Relaxed surfaces of Cs4NaWSnO3F9 (P3m1)

Miller indices refer to the conventional cell with roughly a = 6.3 Å, c = 20.6 Å. A slab's termination, or an adsorbate's site, needn't be the most stable one. Unless it was free, the lattice is the bulk crystal's, which may come from another functional.

A (0001) slab (8 Cs, 18 F, 2 Na, 6 O, 2 Sn and 2 W atoms), relaxed in r2SCAN with the first 19 atoms held:
38
Lattice="6.3224 0 0 -3.1612 5.4754 0 0 0 35.1873" pbc="T T F"
Cs 0 0 13.487
F -1.285 2.908 13.727
F 1.285 2.908 13.727
F 0 5.135 13.727
W 0 3.65 15.158
O 0 2.067 15.981
O -1.371 4.442 15.981
O 1.371 4.442 15.981
Cs 3.161 1.825 16.109
Na 0 0 16.989
Cs 0 3.65 18.827
F 1.352 0.78 18.921
F 4.971 0.78 18.921
F 3.161 3.914 18.921
Sn 0 0 20.165
F 0 1.662 21.206
F -1.722 4.644 21.206
F 1.722 4.644 21.206
Cs 3.161 1.825 21.862
Cs 0 3.65 8.126
F 1.304 0.753 8.556
F 5.018 0.753 8.556
F 3.161 3.969 8.556
W 0 0 9.91
Cs 3.161 1.825 10.672
O 0 1.58 10.769
O -1.793 4.685 10.769
O 1.793 4.685 10.769
Na 0 3.65 11.779
Cs 0 3.65 23.742
F 1.432 0.827 24.146
F 4.891 0.827 24.146
F 3.161 3.822 24.146
Sn 0 0 25.257
F 0 1.641 26.356
F -1.74 4.655 26.356
F 1.74 4.655 26.356
Cs 3.161 1.825 26.662

A (11-20) slab (32 Cs, 72 F, 8 Na, 24 O, 8 Sn and 8 W atoms), relaxed in r2SCAN with the first 60 atoms held:
152
Lattice="10.9507 0 0 0 20.6122 0 0 0 28.7525" pbc="T T F"
O 1.581 0.708 12.796
Cs 7.3 0.925 12.796
Na 3.65 1.801 12.796
Cs 0 3.458 12.796
F 5.135 3.698 12.796
W 3.65 5.129 12.796
O 2.067 5.952 12.796
Cs 7.3 6.08 12.796
Na 0 6.96 12.796
Cs 3.65 8.798 12.796
F 9.39 8.892 12.796
Sn 0 10.136 12.796
F 1.662 11.177 12.796
Cs 7.3 11.833 12.796
Cs 3.65 13.834 12.796
F 9.325 14.013 12.796
Sn 0 15.161 12.796
F 1.668 16.206 12.796
Cs 7.3 16.968 12.796
Cs 3.65 18.773 12.796
F 9.421 19.109 12.796
W 0 20.482 12.796
F 2.908 3.698 14.081
F 0.78 8.892 14.147
F 0.765 19.109 14.12
O 10.16 0.708 14.165
O 4.442 5.952 14.167
F 10.12 11.177 14.235
F 0.813 14.013 14.204
F 10.117 16.206 14.24
F 4.644 11.177 14.517
F 6.288 14.013 14.549
F 4.641 16.206 14.512
O 4.685 0.708 14.587
O 9.917 5.952 14.585
F 6.256 8.892 14.605
F 6.24 19.109 14.632
F 8.383 3.698 14.671
O 7.057 0.708 15.957
Cs 1.825 0.925 15.957
Na 9.126 1.801 15.957
Cs 5.475 3.458 15.957
F 10.61 3.698 15.957
W 9.126 5.129 15.957
O 7.542 5.952 15.957
Cs 1.825 6.08 15.957
Na 5.475 6.96 15.957
Cs 9.126 8.798 15.957
F 3.914 8.892 15.957
Sn 5.475 10.136 15.957
F 7.138 11.177 15.957
Cs 1.825 11.833 15.957
Cs 9.126 13.834 15.957
F 3.849 14.013 15.957
Sn 5.475 15.161 15.957
F 7.143 16.206 15.957
Cs 1.825 16.968 15.957
Cs 9.126 18.773 15.957
F 3.946 19.109 15.957
W 5.475 20.482 15.957
F 4.505 11.119 8.283
F 4.553 16.221 8.316
O 4.665 0.861 8.429
O 10.008 6.019 8.382
F 6.315 8.825 8.381
F 6.339 13.959 8.376
F 8.416 3.69 8.522
F 6.121 19.062 8.617
Cs 9.098 8.761 9.475
Sn 5.489 10.128 9.613
Sn 5.466 15.155 9.647
O 7.078 0.728 9.736
Cs 5.648 3.455 9.658
F 10.64 3.677 9.741
W 9.163 5.16 9.655
Cs 1.755 6.028 9.654
O 7.591 6.01 9.708
F 3.979 8.797 9.741
F 7.162 11.163 9.685
Cs 2.045 11.858 9.701
Cs 8.905 13.747 9.719
W 5.458 20.553 9.698
Cs 1.952 1.013 9.759
Na 5.646 7.091 9.81
F 3.788 14.065 9.799
F 7.178 16.164 9.765
Cs 2.115 17.012 9.768
Cs 8.768 18.743 9.828
F 3.81 19.274 9.818
Na 8.996 1.951 9.863
F 6.306 8.955 11.045
O 4.706 0.773 11.117
F 8.357 3.75 11.073
O 9.971 5.922 11.072
F 4.647 11.154 11.084
F 6.252 14.021 11.121
F 4.687 16.231 11.134
F 6.221 19.191 11.19
F 10.15 11.166 11.318
F 10.129 16.187 11.317
O 10.173 0.691 11.4
O 4.432 5.932 11.399
F 0.781 8.906 11.42
F 0.793 14.02 11.357
F 0.76 19.117 11.431
F 2.9 3.701 11.477
F 8.375 3.701 17.275
F 6.256 8.906 17.332
F 6.236 19.117 17.322
O 4.698 0.691 17.353
O 9.907 5.932 17.354
F 4.675 11.166 17.434
F 6.269 14.02 17.396
F 4.654 16.187 17.435
O 10.181 0.773 17.636
F 0.777 14.021 17.631
F 10.163 16.231 17.618
F 0.746 19.191 17.562
F 2.881 3.75 17.679
O 4.496 5.922 17.68
F 0.831 8.955 17.707
F 10.122 11.154 17.668
Na 3.521 1.951 18.89
Na 0.171 7.091 18.943
Cs 3.292 18.743 18.924
F 9.285 19.274 18.934
O 1.603 0.728 19.016
Cs 7.427 1.013 18.993
F 5.164 3.677 19.011
O 2.115 6.01 19.045
F 9.454 8.797 19.012
Cs 3.43 13.747 19.033
F 9.263 14.065 18.954
F 1.703 16.164 18.987
Cs 7.591 17.012 18.985
Cs 0.172 3.455 19.094
W 3.688 5.16 19.097
Cs 7.231 6.028 19.098
Sn 0.014 10.128 19.139
F 1.687 11.163 19.067
Cs 7.521 11.858 19.051
Sn 10.941 15.155 19.105
W 10.934 20.553 19.054
Cs 3.623 8.761 19.278
F 0.646 19.062 20.135
F 2.941 3.69 20.231
O 10.14 0.861 20.324
O 4.533 6.019 20.37
F 0.839 8.825 20.372
F 0.863 13.959 20.376
F 10.028 16.221 20.437
F 9.981 11.119 20.47

A (0001) slab (8 Cs, 18 F, 2 Na, 6 O, 2 Sn and 2 W atoms), relaxed in r2SCAN with the first 20 atoms held:
38
Lattice="6.3224 0 0 -3.1612 5.4754 0 0 0 34.9919" pbc="T T F"
Cs 0 3.65 13.13
F 1.325 0.765 13.465
F 4.998 0.765 13.465
F 3.161 3.946 13.465
W 0 0 14.838
O 0 1.581 15.677
O -1.792 4.685 15.677
O 1.792 4.685 15.677
Cs 3.161 1.825 15.894
Na 0 3.65 16.77
Cs 0 0 18.427
F -1.285 2.908 18.667
F 1.285 2.908 18.667
F 0 5.135 18.667
W 0 3.65 20.097
O 0 2.067 20.92
O -1.371 4.442 20.92
O 1.371 4.442 20.92
Cs 3.161 1.825 21.049
Na 0 0 21.929
Cs 0 3.65 8.213
F 1.412 0.815 8.508
F 4.91 0.815 8.508
F 3.161 3.845 8.508
Sn 0 0 9.62
F 0 1.664 10.699
F -1.72 4.643 10.699
F 1.72 4.643 10.699
Cs 3.161 1.825 11.05
Cs 0 3.65 23.684
F 1.373 0.792 23.977
F 4.95 0.792 23.977
F 3.161 3.89 23.977
Sn 0 0 25.185
F 0 1.642 26.269
F -1.739 4.655 26.269
F 1.739 4.655 26.269
Cs 3.161 1.825 26.439

A (10-10) slab (16 Cs, 36 F, 4 Na, 12 O, 4 Sn and 4 W atoms), relaxed in r2SCAN with the first 27 atoms held:
76
Lattice="6.3224 0 0 0 20.6122 0 0 0 27.3307" pbc="T T F"
F 3.161 14.013 11.641
Na 0 1.801 11.84
W 0 5.129 11.84
Cs 0 8.798 11.84
Cs 0 13.834 11.84
Cs 0 18.773 11.84
F 1.285 3.698 12.582
F 5.037 3.698 12.582
O 0 5.952 13.424
Cs 3.161 0.925 13.665
Cs 3.161 6.08 13.665
Cs 3.161 11.833 13.665
Cs 3.161 16.968 13.665
F 0 11.177 13.828
F 0 16.206 13.823
O 0 0.708 13.909
F 1.352 8.892 14.71
F 4.971 8.892 14.71
F 1.408 14.013 14.677
F 4.914 14.013 14.677
F 1.325 19.109 14.726
F 4.998 19.109 14.726
Cs 0 3.458 15.49
Na 0 6.96 15.49
Sn 0 10.136 15.49
Sn 0 15.161 15.49
W 0 20.482 15.49
Cs 0 0.814 8.327
Cs 0 11.79 8.305
F 3.161 11.221 8.353
F 3.161 16.199 8.352
Cs 0 16.934 8.439
O 3.161 0.788 8.477
F 1.694 14.015 9.223
F 4.628 14.015 9.223
F 1.795 19.171 9.249
F 4.527 19.171 9.249
F 1.803 8.918 9.313
F 4.52 8.918 9.313
Sn 3.161 10.185 10.002
Sn 3.161 15.118 9.981
W 3.161 20.511 10.013
Cs 3.161 3.475 10.176
Na 3.161 7.111 10.178
F 0 3.654 10.376
O 1.789 0.731 10.821
O 4.534 0.731 10.821
F 1.719 11.238 10.837
F 4.604 11.238 10.837
F 1.731 16.2 10.833
F 4.591 16.2 10.833
O 1.39 5.934 11.066
O 4.932 5.934 11.066
F 3.161 19.114 11.531
F 3.161 8.993 11.627
F 3.161 3.793 15.741
O 1.391 0.705 16.252
O 4.931 0.705 16.252
F 1.48 11.148 16.291
F 4.842 11.148 16.291
F 1.499 16.179 16.276
F 4.824 16.179 16.276
O 1.778 6.007 16.565
O 4.544 6.007 16.565
F 0 19.087 16.946
F 0 8.885 17.05
Na 3.161 1.929 17.087
F 0 14.012 17.098
Cs 3.161 18.734 17.054
Cs 3.161 13.761 17.157
W 3.161 5.168 17.33
Cs 3.161 8.789 17.31
F 1.887 3.688 17.975
F 4.435 3.688 17.975
O 3.161 5.94 18.92
Cs 0 5.513 19.223

A (10-11) slab (16 Cs, 36 F, 4 Na, 12 O, 4 Sn and 4 W atoms), relaxed in r2SCAN with the first 37 atoms held:
76
Lattice="6.3224 0 0 3.1612 21.3271 0 0 0 28.5138" pbc="T T F"
Na 3.161 21.194 11.943
O 1.371 4.081 12.243
O 4.951 4.081 12.243
Sn 3.161 8.39 12.319
F 3.161 14.686 12.265
Cs 6.322 15.463 12.309
F 4.569 12.346 12.528
F 8.075 12.346 12.528
W 6.322 3.083 12.797
F 1.285 1.509 13.147
F 5.037 1.509 13.147
F 1.722 9.183 13.389
F 4.601 9.183 13.389
F 3.161 6.788 13.508
Cs 6.322 19.878 13.482
Sn 3.161 13.247 13.609
Cs 6.322 6.629 13.739
O 3.161 19.606 13.662
F 4.486 17.259 13.883
F 8.159 17.259 13.883
O 6.322 3.471 14.539
F 4.606 14.043 14.683
F 8.039 14.043 14.683
Cs 3.161 3.533 14.805
F 3.161 11.72 14.886
Cs 6.322 11.496 15.032
W 3.161 18.39 14.975
Cs 6.322 0.531 15.896
O 4.531 18.997 15.954
O 8.114 18.997 15.954
F 3.161 16.67 16.101
F 3.161 0.675 16.287
F 6.322 8.418 16.271
Cs 3.161 9.094 16.282
Cs 6.322 16.27 16.3
F 1.352 5.983 16.537
F 4.971 5.983 16.537
Cs 3.161 20.526 8.008
O 6.322 20.841 8.419
F 5.016 18.452 8.826
F 7.629 18.452 8.826
W 6.322 19.687 9.758
Cs 3.161 1.826 10.7
O 4.945 20.34 10.718
O 7.7 20.34 10.718
F 6.322 2.033 11.027
F 3.161 9.844 11.023
Cs 6.322 10.434 11.053
Cs 3.161 17.689 11.073
F 6.322 18.017 11.065
F 1.795 7.377 11.303
F 4.527 7.377 11.303
Na 3.161 5.387 11.616
Na 6.322 3.896 16.789
Na 6.322 19.933 17.086
Cs 3.161 13.896 17.445
O 1.78 2.676 17.584
O 4.542 2.676 17.584
Sn 6.322 6.987 17.619
F 6.322 13.488 17.614
F 4.912 11.114 17.798
F 7.732 11.114 17.798
W 3.161 1.675 18.129
F 1.884 0.087 18.419
F 4.438 0.087 18.419
F 1.475 7.793 18.639
F 4.848 7.793 18.639
F 6.322 5.393 18.815
Sn 6.322 11.98 18.919
Cs 3.161 5.185 19
O 3.161 2.056 19.855
F 4.846 12.817 19.899
F 7.799 12.817 19.899
Cs 6.322 1.526 20.063
Cs 3.161 10.212 20.181
F 6.322 10.454 20.159
